Relaxed structures: Fm-3m PbSe(100) on I-4 Cu2ZnGeTe4(001)

4 cells of PbSe(100) on 2 of Cu2ZnGeTe4(001), with [01-1] along [110]; the film is strained by −2.5% and −2.5% in the plane and +0.8% along its normal. The learned potential PET-MAD placed the film on the substrate, for up to three pairs of terminations. DFT then relaxed up to 6 Å on each side of the interface, with the rest of the substrate held and the rest of the film rigid, and the same atoms of each slab alone.

The interface (16 Cu, 8 Ge, 32 Pb, 32 Se, 32 Te and 8 Zn atoms), relaxed in r2SCAN+rVV10:
128
Lattice="5.9938 5.9938 0 -5.9938 5.9938 0 0 0 60.48" pbc="T T F"
Ge 1.368 9.97 7.188
Te 1.425 7.291 7.298
Te 1.09 2.091 7.513
Te -1.075 3.926 7.524
Te -1.348 10.322 7.498
Cu 3.636 6.529 8.309
Cu 2.914 8.94 8.932
Zn 0.06 0.183 9.001
Cu 2.967 3.017 9.008
Zn -0.08 5.886 9.018
Te -1.522 7.536 10.468
Te 1.458 10.464 10.475
Te -1.576 1.617 10.597
Te 1.525 4.445 10.562
Cu 0 2.997 12.039
Ge -2.997 5.994 12.039
Ge 2.997 5.994 12.039
Cu 0 8.991 12.039
Te 1.432 1.493 13.546
Te -1.432 4.501 13.546
Te 1.432 7.486 13.546
Te -1.432 10.495 13.546
Cu 0 0 15.021
Zn -2.997 2.997 15.021
Zn 2.997 2.997 15.021
Cu 0 5.994 15.021
Te -4.501 4.562 16.496
Te 1.493 4.562 16.496
Te -1.493 7.426 16.496
Te 4.501 7.426 16.496
Ge 0 2.997 18.004
Cu -2.997 5.994 18.004
Cu 2.997 5.994 18.004
Ge 0 8.991 18.004
Te -1.565 4.489 19.511
Te 4.429 4.489 19.511
Te -4.429 7.498 19.511
Te 1.565 7.498 19.511
Zn 0 0 20.986
Cu -2.997 2.997 20.986
Cu 2.997 2.997 20.986
Zn 0 5.994 20.986
Te -1.504 1.565 22.461
Te 1.504 4.429 22.461
Te -1.504 7.559 22.461
Te 1.504 10.423 22.461
Cu 0 2.997 23.969
Ge -2.997 5.994 23.969
Ge 2.997 5.994 23.969
Cu 0 8.991 23.969
Te -1.272 10.624 25.444
Te 1.52 1.608 25.454
Te -1.452 4.461 25.454
Te 1.409 7.449 25.503
Zn -2.79 9.154 26.94
Zn -3.01 3.042 27.006
Cu -0.101 5.946 27.001
Cu -5.855 6.108 27.068
Cu -3.643 6.24 28.292
Te 1.447 4.462 28.41
Te 4.297 7.314 28.514
Te -1.506 7.498 28.47
Te 1.097 10.093 28.451
Ge 0.814 1.959 29.041
Se 1.153 1.673 31.427
Se -1.765 4.668 31.723
Pb -1.721 7.679 31.67
Pb 1.255 10.583 31.652
Pb 1.261 4.74 31.757
Se 4.229 4.668 31.773
Se 1.195 7.652 31.76
Pb 4.129 7.67 31.809
Pb -1.773 4.681 34.678
Pb 4.24 4.659 34.702
Se 1.231 4.653 34.77
Se -1.791 7.662 34.793
Pb 1.205 7.676 34.793
Se 4.229 7.664 34.799
Se 1.234 10.674 34.774
Pb 1.222 1.669 34.912
Se 1.226 1.667 37.868
Se -1.77 4.664 37.868
Pb 1.226 4.664 37.868
Se 4.223 4.664 37.868
Pb -1.77 7.661 37.868
Se 1.226 7.661 37.868
Pb 4.223 7.661 37.868
Pb 1.226 10.658 37.868
Pb 1.226 1.667 40.965
Pb -1.77 4.664 40.965
Se 1.226 4.664 40.965
Pb 4.223 4.664 40.965
Se -1.77 7.661 40.965
Pb 1.226 7.661 40.965
Se 4.223 7.661 40.965
Se 1.226 10.658 40.965
Se 1.226 1.667 44.063
Se -1.77 4.664 44.063
Pb 1.226 4.664 44.063
Se 4.223 4.664 44.063
Pb -1.77 7.661 44.063
Se 1.226 7.661 44.063
Pb 4.223 7.661 44.063
Pb 1.226 10.658 44.063
Pb 1.226 1.667 47.16
Pb -1.77 4.664 47.16
Se 1.226 4.664 47.16
Pb 4.223 4.664 47.16
Se -1.77 7.661 47.16
Pb 1.226 7.661 47.16
Se 4.223 7.661 47.16
Se 1.226 10.658 47.16
Se 1.234 1.655 50.362
Se -1.763 4.652 50.362
Pb 1.232 4.655 50.364
Se 4.231 4.652 50.362
Se 1.234 7.649 50.362
Pb -1.765 7.651 50.364
Pb 4.229 7.651 50.364
Pb 1.232 10.648 50.364
Pb 1.223 1.677 53.274
Pb -1.774 4.674 53.274
Se 1.229 4.672 53.292
Pb 4.22 4.674 53.274
Se -1.768 7.669 53.292
Pb 1.223 7.671 53.274
Se 4.226 7.669 53.292
Se 1.229 10.666 53.292

The strained slab of Fm-3m PbSe(100) alone (32 Pb and 32 Se atoms), relaxed in r2SCAN+rVV10:
64
Lattice="5.9938 5.9938 0 -5.9938 5.9938 0 0 0 34.56" pbc="T T F"
Se 1.243 1.694 6.506
Se -1.752 4.693 6.505
Pb 1.237 4.689 6.516
Se 4.242 4.692 6.503
Pb -1.759 7.684 6.516
Se 1.244 7.689 6.506
Pb 4.232 7.683 6.516
Pb 1.236 10.681 6.516
Pb 1.244 1.696 9.426
Pb -1.753 4.693 9.427
Se 1.246 4.692 9.433
Pb 4.241 4.693 9.425
Se -1.751 7.688 9.434
Pb 1.244 7.69 9.426
Se 4.242 7.688 9.433
Se 1.246 10.685 9.433
Se 1.238 1.698 12.632
Se -1.758 4.695 12.632
Pb 1.239 4.695 12.632
Se 4.235 4.695 12.632
Pb -1.758 7.692 12.632
Se 1.239 7.692 12.632
Pb 4.235 7.692 12.632
Pb 1.238 10.689 12.632
Pb 1.238 1.698 15.729
Pb -1.758 4.695 15.729
Se 1.239 4.695 15.729
Pb 4.235 4.695 15.729
Se -1.758 7.692 15.729
Pb 1.239 7.692 15.729
Se 4.235 7.692 15.729
Se 1.238 10.689 15.729
Se 1.238 1.698 18.827
Se -1.758 4.695 18.827
Pb 1.239 4.695 18.827
Se 4.235 4.695 18.827
Pb -1.758 7.692 18.827
Se 1.239 7.692 18.827
Pb 4.235 7.692 18.827
Pb 1.238 10.689 18.827
Pb 1.238 1.698 21.924
Pb -1.758 4.695 21.924
Se 1.239 4.695 21.924
Pb 4.235 4.695 21.924
Se -1.758 7.692 21.924
Pb 1.239 7.692 21.924
Se 4.235 7.692 21.924
Se 1.238 10.689 21.924
Se 1.246 1.686 25.126
Se -1.751 4.683 25.126
Pb 1.244 4.685 25.128
Se 4.243 4.683 25.126
Pb -1.753 7.682 25.128
Se 1.246 7.68 25.126
Pb 4.241 7.682 25.128
Pb 1.244 10.679 25.128
Pb 1.235 1.708 28.038
Pb -1.762 4.705 28.038
Pb 4.232 4.705 28.038
Pb 1.235 7.702 28.038
Se 1.241 4.703 28.056
Se -1.756 7.7 28.056
Se 4.238 7.7 28.056
Se 1.241 10.697 28.056
